Relaxed structures from a DFT study of the etch step (*Si)2(*SiF)Si• + CH3F(g) → (*Si)2(*SiF)SiF + CH3(g) (the dangling bond taking F from CH3F) on Si(100)-(2×1), with one F on each dimer atom

They can include metastable forms and reference structures, such as a clean host or a free molecule. Learned potentials proposed many of the starting structures, and made any amorphous part.

A slab (CF8H19Si56, net moment 1 μB), relaxed in r2SCAN+rVV10 with the first 32 atoms held:
84
Lattice="10.8715 0 0 0 10.8715 0 0 0 27.5" pbc="T T F"
H 0.806 0.806 6.004
H 6.24 0.804 6
H 1.912 1.912 6.004
H 7.35 1.914 6
H 3.523 3.523 6.004
H 8.957 3.522 6
H 4.63 4.63 6.004
H 10.068 4.632 6
H 0.804 6.24 6
H 6.241 6.241 6.004
H 1.914 7.35 6
H 7.348 7.348 6.004
H 3.522 8.957 6
H 8.959 8.959 6.004
H 4.632 10.068 6
H 10.066 10.066 6.004
Si 0 0 6.927
Si 5.436 0 6.927
Si 2.718 2.718 6.927
Si 8.154 2.718 6.927
Si 0 5.436 6.927
Si 5.436 5.436 6.927
Si 2.718 8.154 6.927
Si 8.154 8.154 6.927
Si 4.077 1.359 8.286
Si 9.513 1.359 8.286
Si 1.359 4.077 8.286
Si 6.795 4.077 8.286
Si 4.077 6.795 8.286
Si 9.513 6.795 8.286
Si 1.359 9.513 8.286
Si 6.795 9.513 8.286
Si 8.133 0.021 9.643
Si 5.451 2.703 9.645
Si 10.852 2.737 9.642
Si 8.178 5.415 9.641
Si 2.698 5.454 9.644
Si 0.019 8.133 9.643
Si 5.418 8.172 9.642
Si 2.739 10.848 9.64
Si 1.36 1.355 10.923
Si 4.073 4.079 10.94
Si 6.802 6.796 10.926
Si 9.51 9.511 10.929
Si 6.793 1.363 11.067
Si 9.518 4.081 11.071
Si 1.353 6.789 11.07
Si 4.077 9.509 11.067
Si 10.869 0.002 12.249
Si 2.706 2.719 12.261
Si 5.438 5.443 12.257
Si 8.158 8.151 12.26
Si 5.432 0.004 12.455
Si 8.153 2.727 12.457
Si 10.87 5.438 12.477
Si 2.713 8.149 12.456
Si 9.567 1.309 13.718
Si 4.017 1.415 13.722
Si 1.41 4.019 13.743
Si 6.742 4.143 13.728
Si 4.128 6.741 13.727
Si 9.455 6.853 13.745
Si 6.846 9.461 13.718
Si 1.3 9.567 13.717
Si 2.214 0.496 14.92
Si 0.503 2.203 14.929
Si 4.933 3.223 14.92
Si 3.239 4.914 14.887
Si 7.64 5.953 14.936
Si 5.929 7.663 14.926
Si 10.362 8.672 14.924
Si 8.65 10.378 14.917
F 10.833 5.422 16.034
F 2.596 0.106 16.429
F 5.334 2.82 16.42
F 5.543 8.051 16.435
F 10.749 8.342 16.449
F 8.267 10.766 16.426
F 0.125 2.53 16.456
F 7.977 5.578 16.462
C 0.022 5.35 17.443
H 1.021 5.009 17.711
H 10.14 4.64 17.772
H 10.7 6.347 17.83

A slab (CF8H19Si56), relaxed in r2SCAN+rVV10 with the first 32 atoms held:
84
Lattice="10.8715 0 0 0 10.8715 0 0 0 27.5" pbc="T T F"
H 0.806 0.806 6.004
H 6.24 0.804 6
H 1.912 1.912 6.004
H 7.35 1.914 6
H 3.523 3.523 6.004
H 8.957 3.522 6
H 4.63 4.63 6.004
H 10.068 4.632 6
H 0.804 6.24 6
H 6.241 6.241 6.004
H 1.914 7.35 6
H 7.348 7.348 6.004
H 3.522 8.957 6
H 8.959 8.959 6.004
H 4.632 10.068 6
H 10.066 10.066 6.004
Si 0 0 6.927
Si 5.436 0 6.927
Si 2.718 2.718 6.927
Si 8.154 2.718 6.927
Si 0 5.436 6.927
Si 5.436 5.436 6.927
Si 2.718 8.154 6.927
Si 8.154 8.154 6.927
Si 4.077 1.359 8.286
Si 9.513 1.359 8.286
Si 1.359 4.077 8.286
Si 6.795 4.077 8.286
Si 4.077 6.795 8.286
Si 9.513 6.795 8.286
Si 1.359 9.513 8.286
Si 6.795 9.513 8.286
Si 8.135 0.019 9.642
Si 5.451 2.702 9.644
Si 10.855 2.734 9.639
Si 8.172 5.419 9.638
Si 2.703 5.45 9.641
Si 0.014 8.139 9.643
Si 5.42 8.17 9.639
Si 2.734 10.855 9.639
Si 1.35 1.35 10.936
Si 4.075 4.078 10.944
Si 6.808 6.806 10.932
Si 9.51 9.518 10.938
Si 6.795 1.359 11.064
Si 9.509 4.073 11.055
Si 1.358 6.791 11.055
Si 4.079 9.515 11.053
Si 5.447 5.432 12.242
Si 10.864 0.002 12.251
Si 2.719 2.714 12.251
Si 8.154 8.162 12.251
Si 8.161 2.716 12.448
Si 10.858 5.441 12.436
Si 2.708 8.165 12.431
Si 5.434 10.865 12.446
Si 9.563 1.299 13.724
Si 4.008 1.392 13.709
Si 1.367 3.998 13.699
Si 6.757 4.14 13.707
Si 4.154 6.778 13.68
Si 9.452 6.854 13.71
Si 6.853 9.464 13.719
Si 1.295 9.568 13.708
Si 3.303 4.849 14.606
Si 2.209 0.485 14.905
Si 0.5 2.187 14.918
Si 4.96 3.189 14.855
Si 7.659 5.941 14.904
Si 5.961 7.649 14.897
Si 10.353 8.667 14.881
Si 8.655 10.367 14.904
F 2.609 0.072 16.409
F 0.141 2.614 16.427
F 5.282 2.876 16.398
F 8.05 5.555 16.416
F 5.508 8.002 16.408
F 10.76 8.264 16.396
F 8.27 10.75 16.416
F 2.931 5.245 16.571
H 1.526 6.742 16.703
H 3.261 7.251 16.872
C 2.497 6.525 17.134
H 2.447 6.342 18.201

A slab (CF8H19Si56), relaxed in r2SCAN+rVV10 with the first 32 atoms held:
84
Lattice="10.8715 0 0 0 10.8715 0 0 0 27.5" pbc="T T F"
H 0.806 0.806 6.004
H 6.24 0.804 6
H 1.912 1.912 6.004
H 7.35 1.914 6
H 3.523 3.523 6.004
H 8.957 3.522 6
H 4.63 4.63 6.004
H 10.068 4.632 6
H 0.804 6.24 6
H 6.241 6.241 6.004
H 1.914 7.35 6
H 7.348 7.348 6.004
H 3.522 8.957 6
H 8.959 8.959 6.004
H 4.632 10.068 6
H 10.066 10.066 6.004
Si 0 0 6.927
Si 5.436 0 6.927
Si 2.718 2.718 6.927
Si 8.154 2.718 6.927
Si 0 5.436 6.927
Si 5.436 5.436 6.927
Si 2.718 8.154 6.927
Si 8.154 8.154 6.927
Si 4.077 1.359 8.286
Si 9.513 1.359 8.286
Si 1.359 4.077 8.286
Si 6.795 4.077 8.286
Si 4.077 6.795 8.286
Si 9.513 6.795 8.286
Si 1.359 9.513 8.286
Si 6.795 9.513 8.286
Si 8.135 0.018 9.643
Si 5.451 2.704 9.644
Si 10.854 2.734 9.64
Si 8.17 5.419 9.639
Si 2.702 5.451 9.641
Si 0.015 8.139 9.643
Si 5.421 8.17 9.641
Si 2.735 10.853 9.637
Si 1.346 1.342 10.93
Si 4.072 4.077 10.943
Si 6.807 6.805 10.936
Si 9.51 9.515 10.939
Si 6.796 1.362 11.064
Si 9.508 4.074 11.055
Si 1.361 6.794 11.056
Si 4.083 9.519 11.055
Si 2.715 2.705 12.241
Si 5.438 5.434 12.249
Si 8.158 8.159 12.256
Si 10.863 10.87 12.255
Si 5.438 -0.001 12.449
Si 10.857 5.444 12.433
Si 2.71 8.172 12.433
Si 8.161 2.717 12.452
Si 9.566 1.3 13.728
Si 4.01 1.4 13.71
Si 1.368 3.995 13.679
Si 6.758 4.146 13.71
Si 4.155 6.793 13.69
Si 9.463 6.857 13.719
Si 6.866 9.474 13.72
Si 1.3 9.571 13.714
Si 3.291 4.864 14.588
Si 2.212 0.494 14.909
Si 0.504 2.196 14.916
Si 4.948 3.211 14.852
Si 7.662 5.948 14.905
Si 5.971 7.663 14.897
Si 10.375 8.659 14.904
Si 8.671 10.364 14.914
F 2.61 0.105 16.418
F 0.152 2.621 16.426
F 5.246 2.91 16.41
F 8.017 5.56 16.426
F 5.546 8.01 16.418
F 10.786 8.251 16.408
F 8.273 10.75 16.423
F 2.623 5.309 16.506
H 4.021 6.544 17.364
C 3.509 5.623 17.622
H 4.183 4.777 17.724
H 2.843 5.735 18.469

A slab (CF8H19Si56, net moment 1 μB), relaxed in r2SCAN+rVV10 with the first 32 atoms held:
84
Lattice="10.8715 0 0 0 10.8715 0 0 0 27.5" pbc="T T F"
H 0.806 0.806 6.004
H 6.24 0.804 6
H 1.912 1.912 6.004
H 7.35 1.914 6
H 3.523 3.523 6.004
H 8.957 3.522 6
H 4.63 4.63 6.004
H 10.068 4.632 6
H 0.804 6.24 6
H 6.241 6.241 6.004
H 1.914 7.35 6
H 7.348 7.348 6.004
H 3.522 8.957 6
H 8.959 8.959 6.004
H 4.632 10.068 6
H 10.066 10.066 6.004
Si 0 0 6.927
Si 5.436 0 6.927
Si 2.718 2.718 6.927
Si 8.154 2.718 6.927
Si 0 5.436 6.927
Si 5.436 5.436 6.927
Si 2.718 8.154 6.927
Si 8.154 8.154 6.927
Si 4.077 1.359 8.286
Si 9.513 1.359 8.286
Si 1.359 4.077 8.286
Si 6.795 4.077 8.286
Si 4.077 6.795 8.286
Si 9.513 6.795 8.286
Si 1.359 9.513 8.286
Si 6.795 9.513 8.286
Si 8.132 0.021 9.643
Si 5.45 2.703 9.645
Si 10.853 2.736 9.642
Si 8.177 5.415 9.64
Si 2.699 5.456 9.645
Si 0.02 8.135 9.643
Si 5.416 8.173 9.643
Si 2.739 10.848 9.641
Si 1.357 1.352 10.927
Si 4.075 4.082 10.94
Si 6.799 6.794 10.924
Si 9.514 9.516 10.93
Si 6.79 1.361 11.067
Si 9.516 4.077 11.068
Si 1.363 6.8 11.071
Si 4.072 9.506 11.072
Si 2.711 2.715 12.257
Si 5.435 5.449 12.261
Si 8.152 8.156 12.25
Si 0.003 10.868 12.261
Si 5.427 0.001 12.457
Si 8.149 2.722 12.456
Si 0.004 5.44 12.458
Si 2.715 8.153 12.478
Si 9.563 1.308 13.719
Si 4.011 1.412 13.727
Si 1.414 4.025 13.728
Si 6.737 4.138 13.722
Si 4.132 6.74 13.744
Si 9.457 6.854 13.719
Si 6.844 9.459 13.718
Si 1.299 9.569 13.746
Si 2.202 0.513 14.935
Si 0.492 2.223 14.924
Si 4.93 3.22 14.921
Si 3.239 4.914 14.894
Si 7.655 5.941 14.921
Si 5.946 7.652 14.928
Si 10.351 8.664 14.926
Si 8.645 10.376 14.918
F 2.686 8.146 16.043
F 0.106 2.609 16.435
F 5.34 2.812 16.417
F 8.046 5.56 16.43
F 8.259 10.761 16.427
F 2.576 0.174 16.46
F 5.62 8.034 16.455
F 10.68 8.28 16.452
C 2.604 8.027 17.447
H 2.038 7.124 17.669
H 3.62 7.966 17.829
H 2.092 8.907 17.825
